Relaxed surfaces of V2Cu5LiS8 (P-42m)

Miller indices refer to the conventional cell with roughly a = 5.4 Å, c = 11.4 Å. A slab's termination, or an adsorbate's site, needn't be the most stable one. Unless it was free, the lattice is the bulk crystal's, which may come from another functional.

A (001) slab (10 Cu, 2 Li, 16 S and 4 V atoms), relaxed in r2SCAN:
32
Lattice="7.5938 0 0 0 7.5938 0 0 0 25.8799" pbc="T T F"
Li 0 0 7.517
S 0 1.78 9.007
S 3.797 2.005 8.954
S 3.797 5.588 8.954
S 0 5.813 9.007
V 3.797 3.797 10.187
V 0 0 10.306
Cu 1.933 1.869 10.251
Cu 5.661 1.869 10.251
Cu 1.933 5.724 10.251
Cu 5.661 5.724 10.251
S 2.002 3.797 11.491
S 5.592 3.797 11.491
S 1.798 0 11.559
S 5.796 0 11.559
Cu 3.797 3.797 12.896
Cu 0 0 12.984
S 3.797 1.999 14.321
S 3.797 5.595 14.321
S 0 1.795 14.389
S 0 5.799 14.389
Cu 1.928 1.864 15.628
Cu 5.666 1.864 15.628
V 3.797 3.797 15.574
Cu 1.928 5.73 15.628
Cu 5.666 5.73 15.628
V 0 0 15.693
S 1.791 0 16.926
S 5.802 0 16.926
S 2.016 3.797 16.873
S 5.577 3.797 16.873
Li 3.797 3.797 18.363
